Relaxed surfaces of LiIn2Ga4 (Fmmm)

Miller indices refer to the conventional cell with roughly a = 12.9 Å, b = 12.4 Å, c = 7.1 Å. A slab's termination, or an adsorbate's site, needn't be the most stable one. Unless it was free, the lattice is the bulk crystal's, which may come from another functional.

A (100) slab (16 Ga, 8 In and 4 Li atoms), relaxed in r2SCAN with the first 9 atoms held:
28
Lattice="7.2961 0 0 -3.5986 6.3469 0 0 0 24.8298" pbc="T T F"
In 5.168 1.24 11.44
In 0.925 1.588 11.44
In 2.772 4.759 11.44
In -1.471 5.107 11.44
Ga 2.884 1.087 13.389
Ga -0.476 3.045 13.389
Ga 4.174 3.302 13.389
Ga 0.814 5.26 13.389
Li 0 0 13.992
Ga 1.831 0.411 7.012
Ga -0.545 1.796 7.012
Ga 4.42 0.663 7.324
Ga -1.604 4.172 7.324
Li 1.854 3.183 7.802
Li 3.551 6.095 8.914
Ga 4.199 3.188 9.406
Ga 0.702 5.225 9.406
Ga 2.741 1.009 9.464
Ga -0.475 2.882 9.464
Li 1.872 3.213 15.149
Ga 4.822 4.269 15.681
Ga 1.335 6.3 15.681
Ga 2.306 0.229 15.756
Ga -0.938 2.119 15.756
In 3.967 2.101 17.671
In -0.129 4.487 17.671
In 3.06 5.252 17.721
In 0.878 1.508 17.929

A (331) slab (32 Ga, 16 In and 8 Li atoms), relaxed in r2SCAN with the first 28 atoms held:
56
Lattice="8.8558 0 0 4.4879 11.8744 0 0 0 23.9247" pbc="T T F"
In 4.368 0.055 9.909
Ga 8.84 4.6 9.931
Ga 1.615 0.576 10.095
Ga 7.121 0.56 10.135
Li 2.576 5.842 10.277
Ga 4.383 8.41 10.299
In 6.121 5.81 10.358
In 7.103 9.579 10.828
Ga 8.84 6.978 10.886
Li 10.648 9.546 10.909
Ga 7.121 2.938 11.091
Ga 1.615 2.954 11.05
In 4.368 3.459 11.277
Ga 4.383 10.788 11.255
In 4.368 6.87 12.648
Ga 8.84 11.416 12.669
Ga 10.471 7.392 12.833
Ga 7.121 7.375 12.874
Li 6.944 0.784 13.015
Ga 8.751 3.351 13.038
In 1.633 0.751 13.097
Ga 4.353 1.92 13.625
In 2.615 4.52 13.567
Li 6.16 4.488 13.648
Ga 7.121 9.754 13.83
Ga 10.471 9.77 13.789
Ga 8.751 5.73 13.994
In 4.368 10.275 14.016
In 8.424 5.907 7.289
In 10.559 11.135 7.283
Ga 2.485 5.648 7.373
Ga 4.688 1.715 7.606
Ga 5.253 6.222 7.586
Ga 4.337 10.036 7.583
Li 6.961 11.201 7.678
Ga 8.814 0.652 8.098
In 7.263 2.987 8.069
Ga 6.277 8.447 8.115
Li 1.647 2.948 8.172
Ga 11.756 8.037 8.215
Ga 4.242 4.038 8.472
In 9.014 8.747 8.503
In 8.578 1.583 15.422
Ga 4.493 6.292 15.453
Ga 5.835 2.293 15.71
Ga 2.459 1.883 15.809
Li 7.089 7.382 15.753
Ga 8.778 9.678 15.827
In 10.328 7.343 15.855
Li 6.262 11.003 16.247
Ga 4.398 0.294 16.342
Ga 3.482 4.108 16.339
Ga 4.048 8.615 16.318
In 9.168 4.423 16.636
Ga 6.25 4.682 16.551
In 11.52 11.069 16.642

A (311) slab (24 Ga, 12 In and 6 Li atoms), relaxed in r2SCAN with the first 14 atoms held:
42
Lattice="7.2961 0 0 -1.7498 11.3718 0 0 0 23.952" pbc="T T F"
Li 1.849 10.855 10.641
Ga -1.035 9.615 10.731
Ga 2.564 2.17 10.939
In 6.373 5.476 11.107
In 3.32 5.184 11.298
Ga 2.325 7.977 11.802
Ga 4.971 7.761 11.942
Ga 5.924 0.531 12.01
Ga 1.273 0.316 12.15
In 0.279 3.108 12.654
In 4.522 2.817 12.845
Ga 1.035 6.122 13.013
Ga 2.884 10.049 13.221
Li 0 8.809 13.311
Ga 5.278 2.047 6.701
Ga 3.874 3.969 7.529
Li -0.589 4.484 7.649
In 2.61 10.943 7.606
In -0.43 10.353 7.704
Ga 0.188 1.735 8.033
Ga 2.744 1.777 8.409
Ga 2.07 5.496 8.722
Ga 4.729 6.073 8.778
In 0.672 7.864 9.342
In 3.781 8.601 9.288
Ga 4.756 11.332 9.579
Li 5.284 2.459 9.835
Ga 0.755 3.569 9.8
Li 5.61 5.834 14.117
Ga 2.844 4.723 14.152
Ga 4.389 8.332 14.373
In 2.926 0.428 14.61
In 5.364 11.063 14.664
Ga 6.165 2.219 15.174
Ga 1.528 2.796 15.23
Ga 0.854 6.515 15.543
Ga 3.411 6.558 15.919
In 2.279 9.311 16.248
Li 4.187 3.808 16.303
In -0.761 8.721 16.346
Ga -0.276 4.324 16.423
Ga 5.617 6.245 17.251
